Relaxed structures from a DFT study of these cases:
- the reaction O-H* + HfCl4 → O-HfCl3* + HCl at a full inhibitor layer of aniline (bound by aniline + OH* → C6H6N* + H2O; 2.3 per nm²), less one molecule per cell, on hydroxylated monoclinic ZrO2(-111), with 4.5 bridging OH per nm²
- HfCl4 adsorbed on a full inhibitor layer of aniline (bound by aniline + OH* → C6H6N* + H2O; 2.3 per nm²), less one molecule per cell, on hydroxylated monoclinic ZrO2(-111), with 4.5 bridging OH per nm²
- the reaction [C6H5N]H* + HfCl4 → [C6H5N]HfCl3* + HCl at a full inhibitor layer of aniline (bound by aniline + OH* → C6H6N* + H2O; 2.3 per nm²) on hydroxylated monoclinic ZrO2(-111), with 4.5 bridging OH per nm²
- the reaction [C6H5N]H* + HfCl4 → [C6H5N]HfCl3* + HCl at a full inhibitor layer of aniline (bound by aniline + OH* → C6H6N* + H2O; 2.3 per nm²), less one molecule per cell, on hydroxylated monoclinic ZrO2(-111), with 4.5 bridging OH per nm²
- the reaction O-H* + HfCl4 → O-HfCl3* + HCl at a full inhibitor layer of aniline (bound by aniline + OH* → C6H6N* + H2O; 2.3 per nm²) on hydroxylated monoclinic ZrO2(-111), with 4.5 bridging OH per nm²
- HfCl4 adsorbed on a full inhibitor layer of aniline (bound by aniline + OH* → C6H6N* + H2O; 2.3 per nm²) on hydroxylated monoclinic ZrO2(-111), with 4.5 bridging OH per nm²

They can include metastable forms and reference structures, such as a clean host or a free molecule. Learned potentials proposed many of the starting structures, and made any amorphous part.

A slab (C18Cl4H27HfN3O75Zr36), relaxed in r2SCAN+rVV10 with the first 45 atoms held:
164
Lattice="11.9703 0 0 -4.9808 11.1149 0 0 0 27.5" pbc="T T F"
H 0.136 2.003 6.001
H 6.455 5.707 6.001
H 0.808 9.414 6
H 7.439 2.711 6.131
H 1.79 6.416 6.131
H -3.862 10.115 6.135
O -0.314 2.757 6.399
O 6.005 6.461 6.4
O 0.357 10.167 6.4
O 7.946 3.331 6.665
O 2.297 7.037 6.664
O -3.355 10.739 6.665
O 10.665 0.424 7.316
O 5.014 4.129 7.315
O -0.636 7.834 7.316
O 4.149 0.677 7.63
O 8.146 0.699 7.563
Zr 9.684 2.355 7.648
O -1.501 4.382 7.631
O 2.496 4.404 7.561
Zr 4.033 6.059 7.648
O -3.155 8.109 7.562
O 4.819 8.087 7.63
Zr -1.617 9.764 7.647
Zr 3.741 2.632 8.046
Zr -1.91 6.337 8.046
Zr 4.411 10.042 8.046
Zr 6.226 0.108 8.101
Zr 0.575 3.813 8.1
Zr 6.894 7.518 8.101
O 1.751 2.014 8.175
O 8.07 5.719 8.178
O 2.42 9.424 8.178
Zr 0.501 0.4 8.405
Zr 6.821 4.106 8.405
Zr 1.17 7.811 8.405
O 5.89 2.14 8.743
O 0.24 5.845 8.743
O 6.559 9.55 8.743
O -0.659 2.231 9.026
O 5.661 5.936 9.027
O 0.01 9.641 9.027
O 8.57 3.07 9.241
O 2.919 6.775 9.241
O -2.731 10.48 9.241
O 3.81 3.024 10
O -1.851 6.722 9.985
O 4.466 10.434 9.985
O 6.684 0.206 10.333
O 1.028 3.891 10.31
O 7.355 7.605 10.304
O 0.242 0.314 10.542
O 6.566 4.018 10.543
O 0.909 7.722 10.544
Zr 5.543 2.044 10.888
Zr -0.092 5.737 10.863
Zr 6.216 9.445 10.851
O 4.253 0.465 11.031
O -1.413 4.174 11.033
O 4.912 7.869 11.012
Zr -0.278 2.339 11.146
Zr 6.057 6.043 11.127
Zr 8.617 3.552 11.249
Zr 0.41 9.744 11.163
Zr -2.668 10.95 11.248
Zr 2.965 7.245 11.265
O 9.733 1.736 11.408
O 4.116 5.433 11.432
O -1.543 9.141 11.425
Zr 8.429 0.157 11.599
Zr 2.802 3.87 11.602
Zr -2.861 7.567 11.58
O 1.814 1.873 11.829
O 8.107 5.582 11.881
O 2.464 9.269 11.861
O 7.302 2.007 12.137
O 1.657 5.67 12.067
O -3.99 9.407 12.081
O 5.174 10.279 12.441
O 4.547 2.902 12.521
O -1.119 6.614 12.463
O 6.153 6.584 13.133
O -0.203 2.806 13.159
O 0.477 10.223 13.192
O 8.932 3.686 13.425
O 3.297 7.333 13.43
O -2.296 11.067 13.433
O 8.074 0.026 13.709
O 2.485 3.734 13.74
O -3.176 7.509 13.688
Zr 1.51 1.741 13.908
Zr 7.839 5.518 14.039
Zr 2.226 9.136 14.02
O 0.213 0.203 14.11
O 0.875 7.56 14.203
Zr 7.731 2.089 14.333
Zr -3.581 9.533 14.284
O 6.564 3.914 14.374
Zr 2.036 5.762 14.363
Zr -1.103 7.049 14.438
Zr 5.226 10.672 14.408
Zr 4.547 3.334 14.537
O 6.487 8.905 14.645
O 9.819 1.549 14.653
Zr -1.396 3.6 14.686
O 0.081 5.1 14.682
Zr 5.074 7.291 14.655
O 5.766 1.536 14.773
Zr -0.535 10.964 14.794
O 4.163 5.371 14.864
O -1.604 9.069 15.005
O -2.362 5.501 15.092
O 4.004 9.083 15.118
O 3.158 1.631 15.236
O 1.186 9.942 15.648
O 6.737 6.392 15.704
O 0.662 2.492 15.787
N 8.849 3.05 16.235
H 0.822 3.384 16.154
N 2.155 6.318 16.418
H 6.687 5.792 16.465
N -3.543 10.648 16.5
H 11.218 1.04 16.617
H 9.295 2.212 16.602
H -0.502 6.094 16.577
H 1.203 9.602 16.552
H 3.04 6.117 16.872
H -2.825 10.049 16.913
C 11.098 0.079 17.099
C 7.212 10.317 17.145
H 6.385 3.402 17.154
Cl 3.931 3.493 17.223
C -0.091 6.907 17.169
Hf 2.217 1.615 17.25
C 8.461 3.856 17.347
C 1.31 6.997 17.273
Cl 4.37 0.203 17.392
C 7.119 3.974 17.703
H 9.11 0.509 17.816
C 4.948 10.91 17.811
H -1.499 4.393 17.901
H -2 7.508 17.913
H 7.892 8.414 17.891
C 7.069 9.12 17.861
C -0.928 7.634 18.011
C 9.416 4.508 18.129
C 1.819 7.822 18.293
Cl 0.966 3.419 18.401
H 2.896 7.881 18.407
C 5.903 8.846 18.555
C 4.839 9.747 18.551
C 6.73 4.753 18.79
C -0.408 8.467 18.988
H 5.68 4.809 19.053
H 5.835 7.926 19.125
C 0.978 8.538 19.13
H 3.95 9.558 19.135
C 9.034 5.267 19.227
Cl 2.006 0.585 19.406
C 7.689 5.41 19.552
H -1.059 9.053 19.623
H -2.174 5.746 19.83
H 1.404 9.168 19.904
H 7.396 6 20.413

A slab (C18Cl4H27HfN3O75Zr36), relaxed in r2SCAN+rVV10 with the first 45 atoms held:
164
Lattice="11.9703 0 0 -4.9808 11.1149 0 0 0 27.5" pbc="T T F"
H 0.136 2.003 6.001
H 6.455 5.707 6.001
H 0.808 9.414 6
H 7.439 2.711 6.131
H 1.79 6.416 6.131
H -3.862 10.115 6.135
O -0.314 2.757 6.399
O 6.005 6.461 6.4
O 0.357 10.167 6.4
O 7.946 3.331 6.665
O 2.297 7.037 6.664
O -3.355 10.739 6.665
O 10.665 0.424 7.316
O 5.014 4.129 7.315
O -0.636 7.834 7.316
O 4.149 0.677 7.63
O 8.146 0.699 7.563
Zr 9.684 2.355 7.648
O -1.501 4.382 7.631
O 2.496 4.404 7.561
Zr 4.033 6.059 7.648
O -3.155 8.109 7.562
O 4.819 8.087 7.63
Zr -1.617 9.764 7.647
Zr 3.741 2.632 8.046
Zr -1.91 6.337 8.046
Zr 4.411 10.042 8.046
Zr 6.226 0.108 8.101
Zr 0.575 3.813 8.1
Zr 6.894 7.518 8.101
O 1.751 2.014 8.175
O 8.07 5.719 8.178
O 2.42 9.424 8.178
Zr 0.501 0.4 8.405
Zr 6.821 4.106 8.405
Zr 1.17 7.811 8.405
O 5.89 2.14 8.743
O 0.24 5.845 8.743
O 6.559 9.55 8.743
O -0.659 2.231 9.026
O 5.661 5.936 9.027
O 0.01 9.641 9.027
O 8.57 3.07 9.241
O 2.919 6.775 9.241
O -2.731 10.48 9.241
O 3.786 3.008 9.992
O -1.853 6.713 9.986
O 4.462 10.441 9.993
O 6.679 0.182 10.312
O 1.025 3.871 10.317
O 7.347 7.581 10.301
O 0.251 0.331 10.54
O 6.567 4.016 10.537
O 0.928 7.735 10.545
Zr 5.545 2.033 10.873
Zr -0.099 5.737 10.859
Zr 6.217 9.449 10.868
O 4.914 7.881 11.039
O 4.241 0.469 11.069
O -1.39 4.167 11.115
Zr 6.058 6.02 11.11
Zr 0.416 9.75 11.128
Zr -0.254 2.329 11.166
Zr 8.62 3.519 11.267
Zr 2.971 7.247 11.254
Zr -2.694 10.939 11.275
O 9.759 1.736 11.409
O 4.094 5.436 11.393
O -1.546 9.15 11.415
Zr 8.454 0.171 11.608
Zr 2.793 3.857 11.603
Zr -2.874 7.597 11.573
O 1.797 1.847 11.931
O 8.144 5.544 11.882
O 2.491 9.297 11.905
O -4.011 9.404 12.047
O 7.31 1.98 12.061
O 1.646 5.669 12.068
O -1.093 6.67 12.441
O 4.535 2.962 12.461
O 5.251 10.375 12.477
O 6.129 6.501 13.099
O 0.49 10.235 13.136
O -0.224 2.703 13.236
O 3.29 7.296 13.397
O 8.973 3.558 13.532
O -2.407 11.003 13.5
O -3.182 7.511 13.665
O 8.221 0.129 13.776
O 2.449 3.735 13.757
Zr 7.846 5.461 13.993
Zr 2.191 9.16 14.022
Zr 1.526 1.705 14.062
O 0.91 7.613 14.236
O 6.566 3.893 14.287
Zr 2.089 5.78 14.337
O 5.703 1.485 14.44
Zr 7.661 2.067 14.43
Zr -1.09 7.088 14.394
Zr 4.532 3.286 14.473
O 6.378 8.859 14.537
Zr -3.627 9.402 14.508
Zr 5.236 10.641 14.501
O 0.257 0.149 14.583
O 0.119 5.217 14.63
Zr 5.052 7.24 14.601
Zr -0.575 11 14.646
Zr -1.243 3.719 14.701
O 4.168 5.325 14.883
O -2.346 5.532 15.01
O 3.96 9.04 15.033
O -1.48 9.077 14.965
O 3.283 1.684 15.164
O 9.907 1.691 15.352
O 6.786 6.361 15.631
O 1.12 10.103 15.663
O 0.385 2.587 15.831
H 7.375 6.99 16.088
H 0.971 3.091 16.412
N 2.333 6.442 16.373
N 7.402 2.068 16.531
H 1.085 9.584 16.48
H 6.014 4.34 16.587
N -3.589 8.867 16.598
H 3.269 6.311 16.738
H -2.588 8.988 16.737
H -0.275 6.271 16.761
H 7.875 1.271 16.954
C 5.523 3.501 17.067
C 6.217 2.278 17.194
C 1.589 7.211 17.25
Cl 5.174 10.456 17.16
Hf 10.738 1.688 17.295
Cl -1.586 4.118 17.347
C 0.191 7.082 17.314
H 6.071 7.59 17.402
H 3.835 4.671 17.69
C 4.326 3.708 17.759
C 7.836 8.74 17.889
C 5.639 1.28 18.007
H 6.166 0.34 18.129
C 2.201 8.135 18.117
H 3.278 8.27 18.074
C -0.555 7.813 18.228
C 6.656 8.043 18.19
H -1.622 7.636 18.308
Cl 0.777 1.28 18.455
C 3.776 2.721 18.557
C 4.445 1.503 18.67
H -2.551 9.881 18.769
C 1.448 8.874 19.019
C -3.445 9.304 18.976
H 2.856 2.895 19.095
C 0.064 8.722 19.08
Cl 9.343 1.703 19.214
H 4.03 0.721 19.297
C 6.201 7.918 19.495
H 5.286 7.367 19.684
H 1.952 9.568 19.683
H -0.518 9.272 19.809
C -3.9 9.182 20.278
C 6.9 8.484 20.552
H -3.345 9.651 21.082
H 6.538 8.388 21.567

A slab (C18Cl4H27HfN3O75Zr36), relaxed in r2SCAN+rVV10 with the first 45 atoms held:
164
Lattice="11.9703 0 0 -4.9808 11.1149 0 0 0 27.5" pbc="T T F"
H 0.136 2.003 6.001
H 6.455 5.707 6.001
H 0.808 9.414 6
H 7.439 2.711 6.131
H 1.79 6.416 6.131
H -3.862 10.115 6.135
O -0.314 2.757 6.399
O 6.005 6.461 6.4
O 0.357 10.167 6.4
O 7.946 3.331 6.665
O 2.297 7.037 6.664
O -3.355 10.739 6.665
O 10.665 0.424 7.316
O 5.014 4.129 7.315
O -0.636 7.834 7.316
O 4.149 0.677 7.63
O 8.146 0.699 7.563
Zr 9.684 2.355 7.648
O -1.501 4.382 7.631
O 2.496 4.404 7.561
Zr 4.033 6.059 7.648
O -3.155 8.109 7.562
O 4.819 8.087 7.63
Zr -1.617 9.764 7.647
Zr 3.741 2.632 8.046
Zr -1.91 6.337 8.046
Zr 4.411 10.042 8.046
Zr 6.226 0.108 8.101
Zr 0.575 3.813 8.1
Zr 6.894 7.518 8.101
O 1.751 2.014 8.175
O 8.07 5.719 8.178
O 2.42 9.424 8.178
Zr 0.501 0.4 8.405
Zr 6.821 4.106 8.405
Zr 1.17 7.811 8.405
O 5.89 2.14 8.743
O 0.24 5.845 8.743
O 6.559 9.55 8.743
O -0.659 2.231 9.026
O 5.661 5.936 9.027
O 0.01 9.641 9.027
O 8.57 3.07 9.241
O 2.919 6.775 9.241
O -2.731 10.48 9.241
O 3.796 3.014 10.001
O -1.855 6.707 9.987
O 4.479 10.429 9.976
O 6.674 0.204 10.321
O 1.028 3.888 10.322
O 7.355 7.603 10.309
O 0.243 0.32 10.545
O 6.569 4.021 10.543
O 0.903 7.712 10.54
Zr 5.519 2.048 10.871
Zr -0.08 5.736 10.855
Zr 6.223 9.444 10.86
O 4.248 0.463 11.045
O -1.405 4.174 11.049
O 4.914 7.87 11.021
Zr 6.052 6.044 11.139
Zr -0.277 2.341 11.178
Zr 8.631 3.571 11.249
Zr 0.403 9.738 11.153
Zr 2.967 7.233 11.262
Zr -2.678 10.952 11.257
O 9.728 1.742 11.425
O 4.111 5.427 11.413
O -1.554 9.14 11.412
Zr 8.44 0.137 11.551
Zr 2.799 3.868 11.628
Zr -2.869 7.571 11.578
O 2.465 9.258 11.829
O 1.807 1.87 11.858
O 8.104 5.581 11.889
O 7.297 2.004 12.106
O 1.654 5.669 12.085
O -3.993 9.414 12.084
O 5.186 10.3 12.433
O 4.556 2.916 12.51
O -1.103 6.624 12.454
O -0.22 2.777 13.211
O 6.138 6.561 13.155
O 0.457 10.17 13.179
O 8.918 3.675 13.449
O 3.303 7.325 13.425
O -2.315 11.055 13.459
O 8.072 0.008 13.629
O -3.183 7.522 13.671
O 2.46 3.727 13.755
Zr 1.491 1.742 13.948
Zr 7.815 5.503 14.049
Zr 2.232 9.129 13.987
O 0.18 0.203 14.121
Zr 7.692 2.039 14.172
O 0.902 7.561 14.258
Zr -3.601 9.525 14.303
Zr 2.061 5.771 14.403
Zr -1.099 7.041 14.403
Zr 5.198 10.707 14.418
Zr 4.561 3.31 14.545
O 6.596 3.866 14.454
O 6.461 8.903 14.625
O 5.766 1.477 14.689
Zr 5.051 7.294 14.693
O 9.633 1.574 14.828
Zr -1.391 3.657 14.791
O 0.099 5.174 14.821
O 4.204 5.314 14.761
Zr -0.533 10.943 14.787
O -2.367 5.541 15.04
O -1.591 9.033 15.031
O 3.998 9.113 15.074
O 3.202 1.642 15.238
O 1.248 9.997 15.613
O 6.726 6.368 15.717
O 0.722 2.441 15.853
H 0.743 3.297 16.336
N 2.551 6.382 16.411
H 6.736 5.836 16.527
H 1.291 9.67 16.519
N -3.517 10.702 16.502
H 0.269 7.825 16.585
H 11.192 1.05 16.679
N 9.588 3.406 16.654
H 3.321 5.786 16.706
H 9.35 2.448 16.879
H -2.805 10.097 16.914
C 11.081 0.041 17.05
C 7.225 10.315 17.095
Hf 2.329 1.662 17.237
Cl 4.34 3.368 17.237
Cl 4.374 0.095 17.396
C 0.767 7.642 17.53
H 9.016 0.308 17.585
C 9.048 4.277 17.606
C 1.967 6.917 17.552
C 4.884 10.746 17.603
H -1.195 5.55 17.73
C 7.087 9.065 17.711
H 7.191 3.194 17.761
H 7.941 8.395 17.766
C 7.756 4.055 18.109
C -2.213 5.391 18.069
C 5.868 8.664 18.239
C 4.752 9.496 18.188
Cl 1.307 3.634 18.299
H -0.702 8.731 18.641
H 3.807 9.173 18.605
H 5.795 7.688 18.707
C 0.215 8.158 18.699
C 2.575 6.72 18.806
H 3.487 6.13 18.852
C 7.195 4.911 19.049
C -2.778 6.241 19.011
Cl 1.969 0.67 19.379
H 6.201 4.701 19.43
H -2.197 7.077 19.384
C 7.913 6.011 19.507
C 0.833 7.957 19.925
C 2.017 7.224 19.966
H 7.495 6.67 20.258
H 0.399 8.36 20.83
H 2.507 7.041 20.915

A slab (C18H27N3O75Zr36), relaxed in r2SCAN+rVV10 with the first 45 atoms held:
159
Lattice="11.9703 0 0 -4.9808 11.1149 0 0 0 27.5" pbc="T T F"
H 0.136 2.003 6.001
H 6.455 5.707 6.001
H 0.808 9.414 6
H 7.439 2.711 6.131
H 1.79 6.416 6.131
H -3.862 10.115 6.135
O -0.314 2.757 6.399
O 6.005 6.461 6.4
O 0.357 10.167 6.4
O 7.946 3.331 6.665
O 2.297 7.037 6.664
O -3.355 10.739 6.665
O 10.665 0.424 7.316
O 5.014 4.129 7.315
O -0.636 7.834 7.316
O 4.149 0.677 7.63
O 8.146 0.699 7.563
Zr 9.684 2.355 7.648
O -1.501 4.382 7.631
O 2.496 4.404 7.561
Zr 4.033 6.059 7.648
O -3.155 8.109 7.562
O 4.819 8.087 7.63
Zr -1.617 9.764 7.647
Zr 3.741 2.632 8.046
Zr -1.91 6.337 8.046
Zr 4.411 10.042 8.046
Zr 6.226 0.108 8.101
Zr 0.575 3.813 8.1
Zr 6.894 7.518 8.101
O 1.751 2.014 8.175
O 8.07 5.719 8.178
O 2.42 9.424 8.178
Zr 0.501 0.4 8.405
Zr 6.821 4.106 8.405
Zr 1.17 7.811 8.405
O 5.89 2.14 8.743
O 0.24 5.845 8.743
O 6.559 9.55 8.743
O -0.659 2.231 9.026
O 5.661 5.936 9.027
O 0.01 9.641 9.027
O 8.57 3.07 9.241
O 2.919 6.775 9.241
O -2.731 10.48 9.241
O 3.798 3.022 9.989
O -1.853 6.726 9.99
O 4.464 10.432 9.991
O 6.682 0.18 10.31
O 1.029 3.884 10.307
O 7.347 7.591 10.308
O 0.249 0.319 10.537
O 6.568 4.022 10.541
O 0.92 7.73 10.54
Zr 5.552 2.033 10.867
Zr -0.102 5.74 10.865
Zr 6.213 9.447 10.871
O 4.248 0.467 11.046
O 4.913 7.878 11.049
Zr -0.258 2.322 11.125
O -1.403 4.175 11.057
Zr 6.061 6.033 11.131
Zr 0.413 9.739 11.132
Zr 8.616 3.54 11.264
Zr 2.967 7.247 11.269
Zr -2.681 10.95 11.262
O 9.752 1.738 11.418
O 4.103 5.441 11.428
O -1.545 9.149 11.425
Zr 8.441 0.162 11.603
Zr 2.786 3.867 11.59
Zr -2.866 7.576 11.591
O 1.811 1.861 11.894
O 8.126 5.572 11.891
O 2.472 9.274 11.904
O 7.303 1.98 12.076
O 1.65 5.689 12.068
O -3.996 9.396 12.06
O 4.539 2.935 12.463
O -1.097 6.659 12.465
O 5.21 10.356 12.469
O -0.184 2.799 13.132
O 6.14 6.533 13.136
O 0.487 10.235 13.145
O 8.933 3.632 13.45
O 3.286 7.334 13.464
O -2.346 11.041 13.464
O 8.131 0.058 13.741
O 2.472 3.763 13.721
O -3.173 7.47 13.717
Zr 1.547 1.757 14.04
Zr 7.856 5.471 14.039
Zr 2.211 9.177 14.055
O 0.237 0.217 14.274
O 6.54 3.913 14.267
O 0.908 7.614 14.348
Zr 7.704 2.073 14.383
Zr 4.555 3.324 14.444
Zr 2.061 5.767 14.371
Zr -1.096 7.018 14.448
Zr -3.589 9.483 14.363
O 0.085 5.183 14.548
O 6.398 8.905 14.526
Zr 5.22 10.714 14.473
O 5.747 1.483 14.582
Zr -1.249 3.578 14.608
Zr 5.086 7.299 14.643
Zr -0.573 10.984 14.648
O 9.781 1.664 14.959
O 4.123 5.358 14.957
O -1.525 9.052 14.965
O -2.348 5.406 15.144
O 3.305 1.718 15.157
O 3.968 9.1 15.156
O 0.419 2.683 15.72
O 6.747 6.383 15.687
O 1.082 10.087 15.709
H 0.952 3.294 16.244
H 0.958 9.467 16.444
N 7.763 2.645 16.496
H 6.653 5.819 16.469
N 2.013 6.036 16.539
N -3.693 9.732 16.503
H 11.551 0.658 16.559
H 5.163 2.187 16.689
H -0.604 5.616 16.78
H 8.702 2.728 16.872
H 2.954 6.126 16.911
H -3.026 9.096 16.932
C 6.223 10.889 17.083
C 5.484 3.091 17.192
C -0.261 6.531 17.242
C 7.105 9.791 17.223
C 6.872 3.357 17.256
C 1.125 6.801 17.262
H 9.334 0.668 17.636
H 3.507 3.6 17.835
C 5.005 10.925 17.764
C 4.562 3.849 17.906
H -2.227 7.075 17.877
C -1.174 7.341 17.913
C 1.54 7.911 18.029
C 7.276 4.394 18.129
H 2.598 8.152 18.065
C 6.703 8.755 18.089
H 8.336 4.61 18.228
H 7.352 7.893 18.203
C -0.749 8.451 18.631
C 4.626 9.889 18.603
C 4.976 4.896 18.719
C 0.621 8.711 18.696
C 6.346 5.136 18.843
C 5.494 8.809 18.764
H -1.458 9.087 19.147
H 3.686 9.93 19.139
H 4.257 5.481 19.279
H 0.978 9.565 19.262
H 5.219 7.993 19.425
H 6.697 5.919 19.507

A slab (C18H27N3O75Zr36), relaxed in r2SCAN+rVV10 with the first 45 atoms held:
159
Lattice="11.9703 0 0 -4.9808 11.1149 0 0 0 27.5" pbc="T T F"
H 0.136 2.003 6.001
H 6.455 5.707 6.001
H 0.808 9.414 6
H 7.439 2.711 6.131
H 1.79 6.416 6.131
H -3.862 10.115 6.135
O -0.314 2.757 6.399
O 6.005 6.461 6.4
O 0.357 10.167 6.4
O 7.946 3.331 6.665
O 2.297 7.037 6.664
O -3.355 10.739 6.665
O 10.665 0.424 7.316
O 5.014 4.129 7.315
O -0.636 7.834 7.316
O 4.149 0.677 7.63
O 8.146 0.699 7.563
Zr 9.684 2.355 7.648
O -1.501 4.382 7.631
O 2.496 4.404 7.561
Zr 4.033 6.059 7.648
O -3.155 8.109 7.562
O 4.819 8.087 7.63
Zr -1.617 9.764 7.647
Zr 3.741 2.632 8.046
Zr -1.91 6.337 8.046
Zr 4.411 10.042 8.046
Zr 6.226 0.108 8.101
Zr 0.575 3.813 8.1
Zr 6.894 7.518 8.101
O 1.751 2.014 8.175
O 8.07 5.719 8.178
O 2.42 9.424 8.178
Zr 0.501 0.4 8.405
Zr 6.821 4.106 8.405
Zr 1.17 7.811 8.405
O 5.89 2.14 8.743
O 0.24 5.845 8.743
O 6.559 9.55 8.743
O -0.659 2.231 9.026
O 5.661 5.936 9.027
O 0.01 9.641 9.027
O 8.57 3.07 9.241
O 2.919 6.775 9.241
O -2.731 10.48 9.241
O 3.797 3.022 9.989
O -1.853 6.726 9.99
O 4.464 10.432 9.991
O 6.681 0.18 10.31
O 1.029 3.884 10.307
O 7.347 7.591 10.308
O 0.249 0.319 10.538
O 6.568 4.022 10.542
O 0.92 7.731 10.54
Zr 5.552 2.033 10.866
Zr -0.102 5.74 10.865
Zr 6.212 9.447 10.87
O 4.248 0.468 11.048
O 4.913 7.878 11.05
Zr -0.258 2.322 11.125
O -1.403 4.175 11.059
Zr 6.062 6.034 11.13
Zr 0.413 9.739 11.131
Zr 8.615 3.539 11.265
Zr 2.966 7.247 11.269
Zr -2.681 10.95 11.263
O 9.753 1.738 11.419
O 4.103 5.442 11.428
O -1.545 9.149 11.424
Zr 8.441 0.162 11.604
Zr 2.786 3.868 11.59
Zr -2.866 7.577 11.591
O 1.812 1.861 11.894
O 8.127 5.572 11.892
O 2.472 9.274 11.905
O 7.302 1.979 12.075
O 1.649 5.689 12.069
O -3.996 9.396 12.059
O 4.539 2.936 12.463
O -1.096 6.661 12.466
O 5.209 10.354 12.469
O -0.183 2.799 13.132
O 6.14 6.533 13.136
O 0.487 10.231 13.145
O 8.932 3.631 13.451
O 3.284 7.332 13.465
O -2.347 11.041 13.465
O 8.131 0.059 13.742
O 2.472 3.764 13.721
O -3.172 7.471 13.717
Zr 1.546 1.758 14.04
Zr 7.856 5.472 14.038
Zr 2.21 9.176 14.054
O 0.236 0.218 14.273
O 6.54 3.914 14.271
Zr 7.704 2.073 14.385
Zr 4.555 3.323 14.442
Zr 2.061 5.766 14.372
Zr -1.096 7.017 14.449
O 0.91 7.614 14.361
Zr -3.589 9.484 14.365
O 0.083 5.185 14.546
O 6.399 8.906 14.529
Zr 5.22 10.713 14.474
O 5.745 1.484 14.58
Zr -1.25 3.578 14.607
Zr 5.086 7.299 14.641
Zr -0.573 10.985 14.646
O 9.782 1.664 14.959
O 4.123 5.359 14.959
O -1.525 9.053 14.969
O -2.349 5.406 15.144
O 3.304 1.72 15.158
O 3.967 9.098 15.156
O 0.418 2.685 15.72
O 6.748 6.385 15.687
O 1.081 10.092 15.711
H 0.952 3.299 16.241
H 0.948 9.465 16.437
H 11.534 0.652 16.545
N 7.764 2.64 16.494
H 6.653 5.822 16.469
N 2.006 6.013 16.543
N -3.693 9.738 16.503
H 5.163 2.192 16.691
H -0.607 5.588 16.794
H 8.704 2.72 16.867
H 2.95 6.112 16.908
H -3.022 9.107 16.932
C 6.216 10.885 17.079
C 5.488 3.095 17.195
C -0.265 6.506 17.249
C 7.109 9.797 17.228
C 6.877 3.356 17.257
C 1.12 6.78 17.263
H 9.318 0.65 17.625
H 3.514 3.612 17.839
C 4.999 10.916 17.763
C 4.57 3.856 17.908
H -2.232 7.054 17.876
C -1.179 7.322 17.909
C 1.533 7.901 18.015
H 2.59 8.149 18.043
C 7.286 4.395 18.123
C 6.721 8.768 18.11
H 8.347 4.609 18.218
H 7.38 7.915 18.231
C -0.756 8.442 18.614
C 4.634 9.886 18.617
C 4.99 4.906 18.716
C 0.613 8.706 18.674
C 6.36 5.142 18.837
C 5.515 8.819 18.789
H -1.467 9.083 19.121
H 0.969 9.569 19.228
H 3.695 9.922 19.153
H 4.273 5.496 19.274
H 6.714 5.929 19.495
H 5.251 8.008 19.461
